Relaxed structures from a DFT study of the reaction C6H15OSi* + H* → C6H16OSi at a full inhibitor layer of butyl(dimethylamino)dimethylsilane (bound by SiMe2(nBu)(NMe2) + H* → SiC6H15* + C2H7N; 0.7 per nm²) on methylated amorphous SiO2 (a model of SiOCH), with 2.8 Si-CH3 and 1.4 OH per nm²

They can include metastable forms and reference structures, such as a clean host or a free molecule. Learned potentials proposed many of the starting structures, and made any amorphous part.

A molecule (C6H16OSi), relaxed in r2SCAN+rVV10:
24
C6H16OSi
O -1.696 1.233 1.574
H -1.282 1.355 2.429
Si -1.508 -0.241 0.836
C -2.517 -0.11 -0.72
H -2.416 -1.006 -1.337
H -3.576 0.018 -0.487
H -2.203 0.747 -1.318
C -2.141 -1.61 1.938
H -3.187 -1.447 2.207
H -1.565 -1.679 2.864
H -2.072 -2.58 1.44
C 3.023 1.257 -1.706
C 2.419 0.245 -0.742
C 0.929 0.471 -0.505
C 0.3 -0.546 0.451
H 2.901 2.275 -1.33
H 2.534 1.207 -2.682
H 4.089 1.083 -1.859
H 2.943 0.287 0.219
H 2.569 -0.77 -1.126
H 0.409 0.44 -1.469
H 0.778 1.485 -0.117
H 0.409 -1.558 0.041
H 0.858 -0.555 1.397
